Relaxed structures from a DFT study of Al at the Σ5 (001) twist grain boundary in fcc Cu

They can include metastable forms and reference structures, such as a clean host or a free molecule. Learned potentials proposed many of the starting structures, and made any amorphous part.

A bicrystal and its third vector (AlCu74), relaxed in r2SCAN:
75
Lattice="5.6536 0 0.002 0 5.6536 -0.0012 -2.8125 -0.5319 27.4949" pbc="T T T"
Cu 1.966 0.351 0.185
Cu 4.272 1.345 0.19
Cu 0.786 2.52 0.191
Cu 5.447 4.822 0.184
Cu 2.561 2.002 1.924
Cu 4.787 3.117 1.924
Cu 1.445 4.23 1.922
Cu 3.672 5.345 1.921
Cu 0.291 0.845 1.986
Cu 1.995 0.281 3.726
Cu 4.239 1.413 3.725
Cu 0.856 2.55 3.725
Cu 3.115 3.674 3.736
Cu -0.276 4.797 3.724
Cu 0.287 0.846 5.509
Cu 2.55 1.979 5.519
Cu 4.813 3.11 5.52
Cu 1.418 4.243 5.52
Cu 3.684 5.368 5.521
Cu 1.982 0.284 7.307
Cu 4.247 1.411 7.307
Cu 0.853 2.545 7.307
Cu 3.116 3.675 7.31
Cu -0.276 4.807 7.32
Cu 0.291 0.857 9.103
Cu 2.549 1.979 9.092
Cu -0.845 3.102 9.103
Cu 1.426 4.239 9.103
Cu 3.672 5.375 9.103
Cu -0.279 4.808 10.842
Cu 1.994 0.307 10.906
Cu 4.222 1.426 10.905
Cu 0.876 2.534 10.905
Cu 3.103 3.654 10.904
Cu -0.78 3.133 12.65
Cu 1.396 4.304 12.65
Cu 0.222 0.832 12.654
Cu 3.699 5.307 12.653
Cu 2.551 1.982 12.866
Al -0.269 4.814 14.633
Cu 3.032 0.318 14.829
Cu 0.889 1.517 14.826
Cu -1.422 2.457 14.828
Cu 2.091 3.662 14.824
Cu 1.408 -0.279 16.595
Cu -0.826 0.837 16.597
Cu 0.294 3.139 16.595
Cu 3.711 4.255 16.597
Cu 2.559 1.989 16.658
Cu 3.127 0.284 18.403
Cu 0.854 1.421 18.406
Cu -1.389 2.558 18.405
Cu 1.991 3.692 18.406
Cu -0.266 4.814 18.42
Cu 1.43 -0.272 20.199
Cu -0.836 0.86 20.199
Cu 2.558 1.989 20.186
Cu 0.299 3.118 20.21
Cu -1.964 4.249 20.199
Cu 3.122 0.295 21.98
Cu 0.865 1.418 21.99
Cu -1.409 2.552 21.99
Cu 2.003 3.684 21.99
Cu -0.268 4.824 21.989
Cu 0.297 3.12 23.728
Cu 1.452 -0.262 23.792
Cu -0.858 0.85 23.79
Cu 2.566 1.965 23.795
Cu -1.974 4.277 23.79
Cu 0.79 1.443 25.531
Cu -1.377 2.626 25.525
Cu 1.972 3.62 25.528
Cu -0.203 4.794 25.524
Cu -2.527 0.299 25.749
Cu 0.31 3.132 27.461
